Relaxed point defects in Bi2Mg4O9 (P-3c1)

Each is one defect in a periodic cell, named by the atoms that it adds and removes. Nearby atoms may have rearranged, and its site needn't be the most stable one. Unless it was free, the lattice is the bulk crystal's, which may come from another functional.

Si in place of one Bi atom (Bi15Mg32O72Si, charge -1), loosely relaxed in r2SCAN:
120
Lattice="10.5745 0 0 5.2872 9.1578 0 0 0 14.2295" pbc="T T T"
Mg 5.289 3.052 0.249
Mg 10.593 2.931 0.319
Mg 7.816 7.677 0.321
Mg 13.317 7.707 0.321
O 3.412 0.139 1.176
O 9.012 0.141 1.248
O 0.911 1.286 1.246
O 6.399 1.554 1.179
O 3.437 2.838 1.18
O 8.752 2.881 1.178
O 11.319 4.68 1.201
O 6.03 4.762 1.179
O 3.706 6.134 1.178
O 8.97 6.175 1.202
O 11.441 7.461 1.202
O 5.947 7.734 1.246
Si 0.005 0.004 2.002
Bi 5.295 0.012 2.004
Bi 2.654 4.567 2.004
Bi 7.919 4.576 2.003
Mg 2.521 1.438 2.627
Mg 8.072 1.459 2.627
Mg 5.276 6.259 2.626
Mg 10.575 6.103 2.665
O 9.923 1.329 3.415
O 15.035 7.921 3.421
O 6.765 9.057 3.412
O 6.87 0.013 3.546
O 4.472 1.358 3.545
O 1.867 3.201 3.546
O 7.165 3.189 3.546
O 4.231 4.606 3.546
O 7.129 5.94 3.545
O 9.51 4.576 3.552
O 12.43 5.943 3.552
O 9.786 7.791 3.551
Mg 10.578 3.015 4.406
Mg 5.289 3.051 4.424
Mg 7.9 7.647 4.405
Mg 13.247 7.648 4.408
Bi 5.287 9.155 4.978
Bi 2.646 4.581 5.096
Bi 7.935 4.575 5.095
Bi 10.571 9.155 5.097
O 6.115 1.705 5.92
O 11.402 1.69 5.893
O 3.711 3.008 5.92
O 9.002 2.994 5.904
O 6.041 4.438 5.92
O 11.328 4.44 5.919
O 8.759 6.283 5.918
O 14.055 6.294 5.906
O 6.341 7.595 5.893
O 11.639 7.586 5.918
O 8.67 9.021 5.904
O 13.984 9.025 5.894
Mg 2.629 1.521 6.862
Mg 7.944 1.513 6.862
Mg 5.293 6.12 6.862
Mg 10.576 6.104 6.874
Mg 10.577 3.039 7.321
Mg 5.288 3.051 7.337
Mg 7.919 7.635 7.32
Mg 13.228 7.639 7.321
O 1.897 0.136 8.304
O 7.182 0.136 8.3
O 4.223 1.569 8.3
O 9.509 1.574 8.304
O 1.816 2.87 8.3
O 7.105 2.871 8.3
O 4.536 4.716 8.3
O 9.825 4.713 8.301
O 6.867 6.15 8.3
O 12.156 6.152 8.302
O 4.458 7.447 8.304
O 9.744 7.451 8.301
Bi 0.001 0 9.117
Bi 2.644 4.578 9.126
Bi 7.932 4.58 9.128
Bi 10.576 9.157 9.127
Mg 2.642 1.52 9.778
Mg 7.938 1.526 9.778
Mg 5.284 6.11 9.778
Mg 10.575 6.105 9.782
O 3.724 0.002 10.68
O 9.003 0 10.68
O 0.787 1.361 10.679
O 6.084 1.363 10.687
O 3.426 3.208 10.686
O 8.712 3.223 10.679
O 6.353 4.588 10.687
O 11.638 4.572 10.686
O 3.427 5.933 10.679
O 8.716 5.952 10.686
O 6.074 7.796 10.679
O 11.371 7.792 10.687
Mg 5.288 3.053 11.586
Mg 10.566 3.05 11.593
Mg 7.935 7.641 11.593
Mg 13.225 7.624 11.593
Bi 0.001 -0.001 12.269
Bi 7.929 4.592 12.258
Bi 13.209 4.569 12.258
Bi 10.589 9.153 12.259
O 9.738 1.728 13.013
O 14.784 7.568 13.013
O 7.204 9.019 13.014
O 4.458 1.706 13.056
O 6.869 3.006 13.056
O 12.142 2.983 13.076
O 4.538 4.445 13.056
O 9.82 4.44 13.064
O 7.088 6.308 13.077
O 12.394 6.283 13.064
O 9.511 7.591 13.064
O 12.496 9.023 13.077
Mg 2.612 1.489 14.025
Mg 7.983 1.516 14.026
Mg 10.576 6.105 14.024
Mg 5.273 6.154 14.026

Si in place of one Bi atom (Bi15Mg32O72Si, charge +1), loosely relaxed in r2SCAN:
120
Lattice="10.5745 0 0 5.2872 9.1578 0 0 0 14.2295" pbc="T T T"
Mg 5.301 3.049 0.239
Mg 10.577 3.122 0.186
Mg 8.071 7.682 0.177
Mg 13.327 7.696 0.274
O 3.426 0.174 1.146
O 9.041 0.201 1.134
O 6.411 1.561 1.187
O 11.496 1.603 1.197
O 3.468 2.887 1.162
O 8.765 2.901 1.174
O 11.358 4.753 1.171
O 6.033 4.852 1.187
O 3.802 6.207 1.212
O 9.007 6.196 1.201
O 11.469 7.482 1.186
Si 10.422 0.596 1.878
Bi 5.305 0.005 2
Bi 2.677 4.616 1.993
Bi 7.925 4.608 1.99
O 6.175 8.386 2.146
Mg 2.64 1.531 2.577
Mg 7.924 1.531 2.665
Mg 10.587 6.092 2.658
Mg 5.228 6.192 2.813
O 9.92 1.283 3.325
O 6.915 8.938 3.337
O 4.477 1.35 3.536
O 1.862 3.189 3.516
O 7.133 3.205 3.532
O 9.496 4.553 3.539
O 9.811 7.78 3.548
O 6.867 0.01 3.561
O 4.211 4.565 3.567
O 7.138 5.934 3.553
O 12.415 5.909 3.569
O 14.908 7.671 3.754
Mg 5.275 3.034 4.446
Mg 10.582 2.993 4.403
Mg 7.985 7.532 4.488
Mg 13.123 7.587 4.529
Bi 2.623 4.529 5.122
Bi 7.929 4.527 5.116
Bi 15.76 8.996 5.055
Bi 10.555 9.153 5.121
O 11.373 1.573 5.775
O 6.106 1.698 5.916
O 8.996 2.924 5.863
O 3.694 2.954 5.909
O 6.028 4.412 5.915
O 11.294 4.372 5.907
O 8.762 6.232 5.932
O 6.367 7.53 5.91
O 11.594 7.571 5.946
O 8.637 8.984 5.866
O 13.977 6.207 6.021
O 13.919 9.015 5.967
Mg 2.605 1.475 6.841
Mg 7.916 1.502 6.894
Mg 5.271 6.069 6.885
Mg 10.563 6.063 6.887
Mg 5.27 3.021 7.347
Mg 10.545 3.016 7.323
Mg 7.912 7.602 7.352
Mg 13.192 7.613 7.385
O 1.878 0.117 8.285
O 7.169 0.124 8.32
O 4.205 1.532 8.274
O 9.502 1.559 8.305
O 1.796 2.842 8.254
O 7.091 2.858 8.298
O 4.541 4.681 8.312
O 9.802 4.684 8.294
O 6.848 6.134 8.31
O 12.118 6.133 8.315
O 4.449 7.428 8.307
O 9.726 7.43 8.309
Bi 2.629 4.554 9.079
Bi 7.914 4.564 9.12
Bi 5.277 9.139 9.109
Bi 10.561 9.14 9.116
Mg 2.638 1.509 9.746
Mg 7.928 1.517 9.781
Mg 5.275 6.097 9.778
Mg 10.562 6.096 9.779
O 3.412 3.201 10.644
O 11.627 4.564 10.649
O 3.719 0.008 10.683
O 0.792 1.354 10.662
O 6.077 1.367 10.673
O 8.696 3.223 10.678
O 6.348 4.594 10.7
O 13.993 5.929 10.662
O 8.702 5.954 10.683
O 6.073 7.794 10.688
O 11.369 7.789 10.685
O 14.288 9.148 10.683
Mg 10.558 3.05 11.53
Mg 5.277 3.049 11.556
Mg 13.233 7.619 11.578
Mg 7.934 7.653 11.557
Bi 5.332 0.01 12.229
Bi 10.575 0.021 12.236
Bi 7.933 4.611 12.241
Bi 13.192 4.567 12.191
O 4.48 1.7 13.046
O 9.743 1.751 12.993
O 12.138 3.004 13.021
O 4.505 4.383 13.017
O 9.837 4.488 13.03
O 9.551 7.587 13.024
O 6.869 3.046 13.068
O 7.095 6.326 13.114
O 12.45 6.289 13.059
O 14.856 7.582 13.073
O 7.161 9.017 13.104
O 12.519 9.031 13.063
Mg 5.229 5.991 13.873
Mg 2.635 1.554 13.967
Mg 7.966 1.56 13.972
Mg 10.634 6.137 13.988

Si in place of one Bi atom (Bi15Mg32O72Si, charge +3), loosely relaxed in r2SCAN:
120
Lattice="10.5745 0 0 5.2872 9.1578 0 0 0 14.2295" pbc="T T T"
Mg 5.257 3.053 0.254
Mg 10.528 3.213 0.258
Mg 13.189 7.628 0.25
Mg 7.86 7.664 0.269
O 10.831 1.178 0.489
O 6.315 1.569 1.22
O 3.324 2.858 1.161
O 8.744 2.861 1.217
O 6.015 4.752 1.217
O 11.314 4.751 1.229
O 3.72 6.191 1.219
O 8.955 6.163 1.196
O 11.359 7.478 1.198
O 5.95 7.699 1.215
O 3.228 0.194 1.296
O 8.743 0.022 1.365
Si 15.577 8.888 1.794
Bi 5.214 0.006 2.011
Bi 7.915 4.582 2.017
Bi 13.223 4.631 2.014
Mg 7.92 1.497 2.637
O 0.669 0.859 2.748
Mg 2.7 1.648 2.698
Mg 10.565 6.119 2.667
Mg 5.313 6.159 2.678
O 15.172 8.026 3.394
O 10.108 1.482 3.514
O 6.837 0.014 3.555
O 4.474 1.37 3.582
O 7.173 3.183 3.569
O 1.893 3.262 3.569
O 4.247 4.61 3.553
O 9.508 4.593 3.582
O 7.153 5.947 3.576
O 12.441 5.963 3.568
O 9.773 7.799 3.569
Mg 13.189 7.649 4.401
Mg 5.302 3.055 4.462
Mg 10.676 3.182 4.516
Mg 8.084 7.44 4.587
Bi 5.315 0.008 5.141
Bi 7.958 4.505 5.141
Bi 2.709 4.619 5.139
Bi 15.79 9.128 5.185
O 6.399 7.577 5.811
O 11.485 1.647 5.853
O 6.132 1.719 5.937
O 9.073 2.932 5.89
O 3.732 3.016 5.93
O 6.059 4.424 5.925
O 14.124 6.364 5.863
O 11.651 7.571 5.92
O 8.668 8.989 5.879
O 13.894 9.055 5.861
O 11.396 4.432 5.97
O 8.776 6.204 6.003
Mg 2.693 1.512 6.897
Mg 7.928 1.541 6.919
Mg 5.327 6.085 6.881
Mg 10.612 6.09 6.916
Mg 5.307 3.049 7.374
Mg 10.611 3.052 7.391
Mg 7.977 7.616 7.415
Mg 13.221 7.621 7.353
O 4.499 7.479 8.235
O 1.913 0.131 8.293
O 7.223 0.132 8.319
O 4.25 1.554 8.298
O 9.542 1.558 8.285
O 1.835 2.84 8.325
O 7.137 2.871 8.312
O 4.552 4.721 8.287
O 9.857 4.695 8.331
O 6.885 6.137 8.298
O 12.192 6.139 8.296
O 9.787 7.448 8.313
Bi 0.027 -0.001 9.102
Bi 2.669 4.565 9.119
Bi 7.962 4.573 9.133
Bi 10.613 9.157 9.129
Mg 2.674 1.51 9.792
Mg 7.953 1.521 9.8
Mg 5.307 6.072 9.756
Mg 10.606 6.114 9.783
O 6.144 7.741 10.617
O 0.783 1.34 10.727
O 6.105 1.357 10.694
O 3.436 3.204 10.696
O 8.743 3.178 10.729
O 6.377 4.558 10.682
O 11.68 4.61 10.668
O 3.462 5.933 10.675
O 8.751 5.911 10.695
O 11.39 7.79 10.693
O 14.335 9.147 10.715
O 9.039 9.151 10.675
Mg 10.641 3.125 11.477
Mg 5.297 3.034 11.582
Mg 8.02 7.601 11.562
Mg 13.226 7.609 11.579
Bi 2.656 4.58 12.243
Bi 5.382 8.981 12.188
Bi 10.614 9.15 12.245
Bi 7.911 4.572 12.255
O 12.1 3.011 13.046
O 9.815 4.405 13.038
O 14.795 7.528 13.038
O 7.259 8.986 12.985
O 4.482 1.688 13.071
O 6.887 2.984 13.084
O 4.536 4.417 13.076
O 7.089 6.296 13.067
O 12.388 6.275 13.072
O 9.52 7.614 13.085
O 12.512 9.026 13.077
O 9.929 1.371 13.527
Mg 2.647 1.518 13.877
Mg 5.274 6.082 14.009
Mg 10.551 6.125 13.993
Mg 7.865 1.494 14.096

Si in place of one Bi atom (Bi15Mg32O72Si, atomic moments summing to 0.9 μB), loosely relaxed in r2SCAN:
120
Lattice="10.5745 0 0 5.2872 9.1578 0 0 0 14.2295" pbc="T T T"
Mg 5.288 3.045 0.244
Mg 10.588 2.936 0.322
Mg 7.87 7.678 0.271
Mg 13.294 7.655 0.282
O 3.407 0.141 1.18
O 6.423 1.544 1.179
O 3.437 2.837 1.178
O 8.743 2.866 1.184
O 11.32 4.686 1.2
O 6.028 4.77 1.174
O 3.728 6.14 1.171
O 8.975 6.179 1.197
O 11.444 7.455 1.196
O 9.088 0.067 1.291
O 0.887 1.304 1.288
O 5.988 7.784 1.338
Bi 5.306 0.007 1.993
Bi 2.658 4.57 1.994
Bi 7.915 4.588 1.989
Si 0.055 0.057 2.141
Mg 2.556 1.464 2.629
Mg 5.261 6.234 2.645
Mg 8.032 1.518 2.662
Mg 10.58 6.104 2.665
O 9.908 1.307 3.428
O 15.058 7.945 3.433
O 6.761 9.081 3.413
O 6.88 0.014 3.533
O 4.484 1.358 3.535
O 1.866 3.209 3.542
O 7.154 3.208 3.541
O 4.228 4.607 3.541
O 9.503 4.574 3.54
O 12.439 5.945 3.544
O 7.128 5.952 3.535
O 9.788 7.796 3.544
Mg 10.583 3.026 4.404
Mg 5.285 3.056 4.427
Mg 7.905 7.643 4.41
Mg 13.237 7.65 4.412
Bi 15.849 9.151 5.047
Bi 5.285 0.001 5.096
Bi 2.647 4.582 5.1
Bi 7.931 4.577 5.098
O 6.113 1.711 5.911
O 11.405 1.696 5.884
O 3.712 3.009 5.914
O 9.001 2.989 5.891
O 6.038 4.439 5.916
O 11.322 4.44 5.911
O 8.758 6.291 5.91
O 14.057 6.302 5.896
O 6.345 7.585 5.889
O 11.639 7.585 5.911
O 8.664 9.022 5.891
O 13.961 9.026 5.903
Mg 2.635 1.523 6.863
Mg 7.932 1.522 6.87
Mg 5.289 6.111 6.867
Mg 10.572 6.105 6.872
Mg 10.572 3.045 7.327
Mg 5.284 3.052 7.341
Mg 7.925 7.635 7.33
Mg 13.22 7.634 7.333
O 1.89 0.138 8.296
O 7.18 0.138 8.3
O 4.221 1.567 8.294
O 9.508 1.57 8.298
O 1.813 2.867 8.293
O 7.102 2.872 8.297
O 4.532 4.717 8.296
O 9.818 4.715 8.295
O 12.152 6.146 8.297
O 6.864 6.151 8.296
O 4.458 7.449 8.298
O 9.748 7.452 8.299
Bi 5.287 0.003 9.13
Bi 10.572 -0.001 9.126
Bi 2.641 4.573 9.124
Bi 7.925 4.58 9.127
Mg 2.641 1.517 9.773
Mg 7.937 1.527 9.778
Mg 5.282 6.108 9.775
Mg 10.575 6.103 9.779
O 3.727 0.004 10.679
O 0.786 1.363 10.682
O 6.088 1.361 10.69
O 3.42 3.201 10.682
O 8.707 3.223 10.68
O 6.352 4.591 10.686
O 11.629 4.563 10.684
O 3.427 5.923 10.679
O 8.715 5.954 10.684
O 6.074 7.793 10.679
O 11.377 7.79 10.688
O 14.287 9.154 10.682
Mg 5.283 3.049 11.577
Mg 10.552 3.044 11.592
Mg 7.938 7.646 11.578
Mg 13.235 7.613 11.586
Bi 0.001 0 12.25
Bi 7.927 4.605 12.245
Bi 13.192 4.554 12.243
Bi 10.601 9.148 12.251
O 9.729 1.707 13.039
O 6.855 3.029 13.05
O 4.516 4.415 13.046
O 14.805 7.573 13.045
O 7.199 9.017 13.024
O 4.469 1.693 13.061
O 12.132 2.972 13.078
O 9.811 4.428 13.072
O 7.079 6.315 13.08
O 12.4 6.276 13.061
O 9.518 7.584 13.055
O 12.508 9.02 13.083
Mg 2.627 1.491 14.007
Mg 7.939 1.563 13.974
Mg 5.254 6.074 13.967
Mg 10.578 6.097 14.01

Si in place of one Bi atom (Bi15Mg32O72Si, charge +2, atomic moments summing to 0.9 μB), loosely relaxed in r2SCAN:
120
Lattice="10.5745 0 0 5.2872 9.1578 0 0 0 14.2295" pbc="T T T"
Mg 8.098 7.659 0.131
Mg 5.296 3.041 0.229
Mg 10.575 3.107 0.178
Mg 13.317 7.688 0.268
O 3.375 0.144 1.167
O 8.994 0.189 1.187
O 6.384 1.555 1.187
O 11.462 1.574 1.236
O 3.454 2.866 1.154
O 8.773 2.869 1.197
O 11.347 4.743 1.163
O 6.048 4.842 1.18
O 3.809 6.207 1.23
O 9.01 6.187 1.19
O 11.457 7.477 1.186
Si 10.358 0.624 1.917
Bi 2.665 4.6 1.973
Bi 7.944 4.594 1.987
Bi 10.565 9.154 1.996
O 5.999 8.374 2.317
Mg 2.616 1.526 2.577
Mg 10.58 6.093 2.647
Mg 7.87 1.537 2.671
Mg 5.267 6.064 2.775
O 9.867 1.238 3.397
O 6.833 8.926 3.414
O 6.854 0.009 3.55
O 4.456 1.346 3.532
O 1.842 3.186 3.508
O 7.128 3.212 3.533
O 4.207 4.524 3.542
O 9.501 4.556 3.538
O 7.148 5.932 3.545
O 12.414 5.91 3.548
O 9.799 7.777 3.551
O 4.367 7.487 3.888
Mg 5.279 3.026 4.444
Mg 10.574 3.022 4.412
Mg 7.986 7.521 4.494
Mg 13.043 7.609 4.493
Bi 5.247 0.008 5.111
Bi 2.629 4.532 5.079
Bi 7.93 4.529 5.109
Bi 5.236 9.069 5.153
O 11.409 1.651 5.806
O 6.101 1.704 5.906
O 9.011 2.94 5.869
O 3.699 2.98 5.908
O 6.031 4.422 5.905
O 11.315 4.403 5.903
O 8.757 6.238 5.933
O 14.057 6.284 5.883
O 6.371 7.543 5.921
O 11.596 7.591 5.942
O 8.62 8.996 5.867
O 13.915 9.034 5.914
Mg 2.633 1.5 6.869
Mg 7.913 1.526 6.892
Mg 5.299 6.072 6.894
Mg 10.567 6.08 6.885
Mg 5.279 3.038 7.349
Mg 10.558 3.041 7.345
Mg 7.928 7.613 7.373
Mg 13.205 7.641 7.376
O 1.879 0.127 8.281
O 7.179 0.14 8.302
O 4.22 1.545 8.272
O 9.516 1.552 8.283
O 1.805 2.851 8.265
O 7.103 2.872 8.287
O 4.528 4.705 8.279
O 9.812 4.704 8.293
O 6.856 6.14 8.307
O 12.159 6.129 8.263
O 9.746 7.443 8.3
O 4.463 7.452 8.276
Bi 2.636 4.558 9.093
Bi 7.924 4.572 9.125
Bi 5.286 9.147 9.134
Bi 10.575 9.151 9.118
Mg 2.646 1.511 9.754
Mg 7.938 1.521 9.774
Mg 5.281 6.101 9.772
Mg 10.57 6.106 9.771
O 3.424 3.2 10.644
O 11.629 4.572 10.645
O 3.728 0.008 10.673
O 0.8 1.359 10.669
O 6.089 1.371 10.667
O 8.706 3.219 10.672
O 6.351 4.592 10.692
O 3.429 5.931 10.658
O 8.712 5.954 10.677
O 6.077 7.79 10.684
O 11.386 7.791 10.67
O 14.289 9.15 10.682
Mg 10.561 3.049 11.532
Mg 7.942 7.652 11.535
Mg 5.286 3.048 11.554
Mg 13.242 7.616 11.576
Bi 5.343 0.008 12.21
Bi 10.58 0.017 12.226
Bi 7.935 4.606 12.226
Bi 13.196 4.562 12.178
O 4.484 1.686 13.047
O 9.746 1.736 13.012
O 12.141 2.999 13.026
O 4.503 4.378 13.023
O 9.833 4.474 13.033
O 9.568 7.582 13.007
O 6.874 3.046 13.071
O 7.102 6.32 13.104
O 12.461 6.28 13.064
O 14.861 7.588 13.089
O 7.165 9.009 13.1
O 12.521 9.024 13.061
Mg 2.645 1.538 13.949
Mg 5.236 5.988 13.858
Mg 7.953 1.554 13.969
Mg 10.639 6.126 13.972

Cu in place of one Mg atom (Bi16CuMg31O72, charge -1), loosely relaxed in r2SCAN:
120
Lattice="10.5745 0 0 5.2872 9.1578 0 0 0 14.2295" pbc="T T T"
Cu 10.581 3.043 0.236
Mg 5.293 3.053 0.227
Mg 7.927 7.636 0.23
Mg 13.212 7.627 0.228
O 3.368 0.142 1.202
O 8.66 0.13 1.195
O 1.055 1.579 1.185
O 6.359 1.583 1.194
O 3.486 2.859 1.194
O 8.765 2.873 1.197
O 6.021 4.716 1.184
O 11.322 4.699 1.192
O 3.715 6.165 1.186
O 9.001 6.172 1.196
O 6.122 7.434 1.191
O 11.409 7.427 1.198
Bi 7.931 4.581 1.983
Bi 13.217 4.58 1.983
Bi 10.571 9.152 1.985
Bi 15.859 9.156 1.985
Mg 2.646 1.525 2.672
Mg 7.928 1.526 2.672
Mg 5.287 6.105 2.656
Mg 10.571 6.106 2.673
O 1.578 -0.001 3.571
O 4.502 1.363 3.563
O 9.782 1.361 3.565
O 1.86 3.21 3.562
O 7.139 3.21 3.576
O 4.219 4.578 3.556
O 9.507 4.584 3.567
O 7.14 5.943 3.559
O 12.428 5.947 3.569
O 4.499 7.791 3.559
O 9.785 7.794 3.565
O 12.146 9.156 3.563
Mg 10.574 3.052 4.444
Mg 5.286 3.053 4.454
Mg 7.93 7.629 4.454
Mg 13.218 7.633 4.452
Bi 0.002 0.002 5.11
Bi 7.93 4.577 5.11
Bi 13.214 4.581 5.107
Bi 10.572 9.155 5.115
O 6.114 1.708 5.931
O 11.404 1.71 5.927
O 3.709 3.007 5.925
O 8.998 3.005 5.927
O 6.033 4.442 5.929
O 11.323 4.442 5.926
O 8.759 6.287 5.927
O 14.049 6.288 5.925
O 6.352 7.583 5.929
O 11.641 7.586 5.93
O 8.678 9.019 5.929
O 13.966 9.02 5.927
Mg 2.643 1.526 6.875
Mg 7.931 1.528 6.876
Mg 5.288 6.105 6.878
Mg 10.576 6.105 6.875
Mg 5.286 3.056 7.348
Mg 10.575 3.053 7.343
Mg 7.929 7.628 7.348
Mg 13.221 7.63 7.347
O 1.895 0.137 8.297
O 7.181 0.138 8.293
O 4.223 1.569 8.291
O 9.509 1.573 8.289
O 1.816 2.869 8.286
O 7.102 2.872 8.297
O 4.531 4.721 8.291
O 9.826 4.718 8.286
O 6.866 6.146 8.294
O 12.154 6.152 8.295
O 4.464 7.455 8.293
O 9.748 7.452 8.294
Bi 5.289 0 9.112
Bi 10.574 0.007 9.116
Bi 7.939 4.579 9.118
Bi 13.213 4.575 9.119
Mg 2.643 1.529 9.768
Mg 7.934 1.53 9.77
Mg 5.288 6.104 9.766
Mg 10.577 6.102 9.768
O 3.449 3.208 10.639
O 8.721 5.956 10.647
O 14.277 9.152 10.649
O 3.714 0.001 10.666
O 6.075 1.364 10.666
O 11.364 1.37 10.661
O 8.725 3.212 10.66
O 6.356 4.579 10.662
O 11.636 4.578 10.657
O 14.008 5.951 10.659
O 6.078 7.793 10.661
O 11.362 7.796 10.666
Mg 5.29 3.055 11.563
Mg 10.577 3.055 11.601
Mg 7.934 7.631 11.563
Mg 13.217 7.632 11.566
Bi 5.288 0 12.229
Bi 2.66 4.587 12.245
Bi 5.29 9.143 12.24
Bi 7.92 4.586 12.251
O 4.446 1.706 13.04
O 6.858 2.979 13.035
O 4.581 4.447 13.038
O 7.082 6.324 13.033
O 12.373 6.308 13.036
O 9.517 7.58 13.042
O 14.782 7.561 13.038
O 7.204 9.028 13.032
O 12.471 9.033 13.042
O 9.777 1.698 13.072
O 12.144 3.036 13.075
O 9.807 4.408 13.087
Mg 2.627 1.538 14.002
Mg 7.949 1.538 14.007
Mg 5.29 6.108 13.999
Mg 10.576 6.082 14.005

Cu in place of one Mg atom (Bi16CuMg31O72, charge +1, atomic moments summing to 1.9 μB), relaxed in r2SCAN:
120
Lattice="10.5745 0 0 5.2872 9.1578 0 0 0 14.2295" pbc="T T T"
Mg 5.288 3.049 0.241
Cu 10.573 3.053 0.151
Mg 7.934 7.633 0.241
Mg 13.215 7.633 0.241
O 1.017 1.62 1.131
O 8.825 2.891 1.13
O 11.308 4.649 1.132
O 3.381 0.147 1.198
O 8.672 0.144 1.188
O 6.369 1.578 1.2
O 3.471 2.859 1.187
O 6.049 4.715 1.184
O 3.704 6.14 1.183
O 9.007 6.156 1.188
O 11.402 7.435 1.198
O 6.11 7.46 1.183
Bi 5.287 0 2.007
Bi 10.56 0.006 2.002
Bi 2.645 4.564 2.001
Bi 7.945 4.586 2.001
Mg 2.665 1.535 2.685
Mg 7.928 1.502 2.687
Mg 5.287 6.105 2.67
Mg 10.557 6.118 2.685
O 1.569 0.018 3.533
O 9.783 1.368 3.549
O 1.854 3.208 3.549
O 7.163 3.21 3.534
O 9.513 4.579 3.549
O 12.418 5.928 3.533
O 4.512 1.367 3.557
O 4.217 4.574 3.553
O 7.148 5.943 3.552
O 9.778 7.801 3.557
O 15.071 7.797 3.554
O 12.147 9.145 3.558
Mg 5.297 3.053 4.449
Mg 10.575 3.052 4.448
Mg 7.925 7.639 4.449
Mg 13.214 7.622 4.449
Bi 10.569 0.002 5.113
Bi 2.645 4.572 5.112
Bi 7.936 4.583 5.112
Bi 10.575 9.157 5.119
O 6.122 1.71 5.923
O 11.402 1.709 5.922
O 3.712 3.003 5.925
O 8.998 3.007 5.922
O 6.039 4.439 5.918
O 11.324 4.439 5.922
O 8.762 6.291 5.925
O 14.044 6.286 5.918
O 6.354 7.588 5.918
O 11.64 7.579 5.923
O 8.676 9.023 5.923
O 13.963 9.019 5.925
Mg 2.643 1.527 6.879
Mg 7.933 1.527 6.879
Mg 5.288 6.106 6.874
Mg 10.575 6.104 6.879
Mg 5.288 3.05 7.348
Mg 10.574 3.052 7.347
Mg 7.931 7.634 7.348
Mg 13.215 7.631 7.348
O 1.893 0.14 8.304
O 7.184 0.138 8.305
O 4.22 1.574 8.305
O 9.509 1.576 8.31
O 1.812 2.869 8.31
O 7.104 2.871 8.304
O 4.539 4.715 8.305
O 9.827 4.715 8.309
O 12.151 6.15 8.304
O 6.865 6.153 8.305
O 4.456 7.449 8.306
O 9.744 7.447 8.306
Bi 0 0 9.113
Bi 5.287 0.001 9.116
Bi 7.93 4.58 9.113
Bi 13.218 4.58 9.114
Mg 2.647 1.521 9.774
Mg 7.924 1.527 9.774
Mg 5.287 6.106 9.774
Mg 10.577 6.111 9.774
O 9.008 0.019 10.694
O 0.793 1.364 10.683
O 6.072 1.366 10.674
O 3.411 3.214 10.694
O 8.716 3.211 10.684
O 6.351 4.575 10.674
O 11.64 4.584 10.684
O 8.73 5.926 10.695
O 14.004 5.95 10.675
O 6.081 7.793 10.674
O 11.364 7.795 10.674
O 8.999 9.155 10.674
Mg 10.575 3.053 11.523
Mg 5.274 3.045 11.566
Mg 7.944 7.625 11.566
Mg 13.217 7.647 11.566
Bi 5.287 0 12.224
Bi 7.91 4.565 12.224
Bi 13.216 4.602 12.224
Bi 5.309 9.148 12.223
O 4.459 1.707 13.048
O 6.861 2.998 13.049
O 4.529 4.439 13.049
O 12.384 6.295 13.05
O 9.51 7.587 13.048
O 14.798 7.596 13.049
O 7.19 9.022 13.05
O 12.468 9.023 13.047
O 9.756 1.74 13.063
O 12.12 3.001 13.063
O 9.847 4.419 13.062
O 7.11 6.28 13.05
Mg 2.655 1.524 14
Mg 7.923 1.519 14.002
Mg 5.288 6.106 13.999
Mg 10.573 6.117 14.002
